Relaxed surfaces of HfZrC2 (R-3m)

Miller indices refer to the conventional cell with roughly a = 3.3 Å, c = 16.2 Å. A slab's termination, or an adsorbate's site, needn't be the most stable one. Unless it was free, the lattice is the bulk crystal's, which may come from another functional.

A (10-14) slab (8 C, 4 Hf and 4 Zr atoms), relaxed in r2SCAN:
16
Lattice="3.3064 0 0 0 6.6127 0 0 0 22.0376" pbc="T T F"
C 0 3.327 7.522
C 0 6.591 7.538
Zr 1.653 1.649 7.584
Hf 1.653 4.962 7.614
C 1.653 1.636 9.847
C 1.653 4.977 9.836
Hf 0 0.002 9.866
Zr 0 3.303 9.868
C 0 0.017 12.19
Hf 1.653 1.651 12.172
C 0 3.289 12.202
Zr 1.653 4.963 12.17
Hf 0 3.304 14.424
Zr 0 0.004 14.453
C 1.653 1.675 14.5
C 1.653 4.939 14.515

A (10-14) slab with F added as an adsorbate (16 C, 1 F, 8 Hf and 8 Zr atoms), relaxed in r2SCAN with the first 16 atoms held:
33
Lattice="6.6127 0 0 0 6.6127 0 0 0 22.0376" pbc="T T F"
Zr 1.653 1.649 6.334
Zr 4.96 1.649 6.334
C 0 3.327 6.272
C 3.306 3.327 6.272
C 0 6.591 6.288
C 3.306 6.591 6.288
Hf 1.653 4.962 6.364
Hf 4.96 4.962 6.364
Hf 0 0.002 8.616
Hf 3.306 0.002 8.616
C 1.653 1.636 8.597
C 4.96 1.636 8.597
Zr 0 3.303 8.618
Zr 3.306 3.303 8.618
C 1.653 4.977 8.586
C 4.96 4.977 8.586
C 3.306 0.018 10.922
Hf 1.638 1.664 10.944
Hf 4.974 1.664 10.944
C 0 3.29 10.892
Zr 1.638 4.947 10.944
Zr 4.975 4.947 10.944
C 0 0.018 10.955
C 3.306 3.29 10.965
Zr 0 0.008 13.229
Zr 3.306 0.004 13.212
C 1.671 1.66 13.225
C 4.941 1.66 13.225
Hf 3.306 3.304 13.193
C 1.673 4.963 13.243
C 4.939 4.963 13.243
Hf 0 3.307 13.474
F 0 3.296 15.402

A (10-14) slab with F added as an adsorbate (16 C, 1 F, 8 Hf and 8 Zr atoms), relaxed in r2SCAN with the first 16 atoms held:
33
Lattice="6.6127 0 0 0 6.6127 0 0 0 22.0376" pbc="T T F"
Zr 1.653 1.649 6.334
Zr 4.96 1.649 6.334
C 0 3.327 6.272
C 3.306 3.327 6.272
C 0 6.591 6.288
C 3.306 6.591 6.288
Hf 1.653 4.962 6.364
Hf 4.96 4.962 6.364
Hf 0 0.002 8.616
Hf 3.306 0.002 8.616
C 1.653 1.636 8.597
C 4.96 1.636 8.597
Zr 0 3.303 8.618
Zr 3.306 3.303 8.618
C 1.653 4.977 8.586
C 4.96 4.977 8.586
C 0 0.015 10.876
Hf 1.638 1.635 10.944
Hf 4.975 1.635 10.944
C 3.306 3.288 10.936
Zr 1.638 4.979 10.944
Zr 4.975 4.979 10.944
C 3.306 0.015 10.957
C 0 3.287 10.966
Zr 3.306 0.001 13.23
C 1.669 1.685 13.226
C 4.944 1.685 13.226
Hf 0 3.298 13.194
Hf 3.306 3.301 13.18
C 1.67 4.916 13.244
C 4.943 4.916 13.244
Zr 0 6.611 13.516
F 0 0.011 15.455
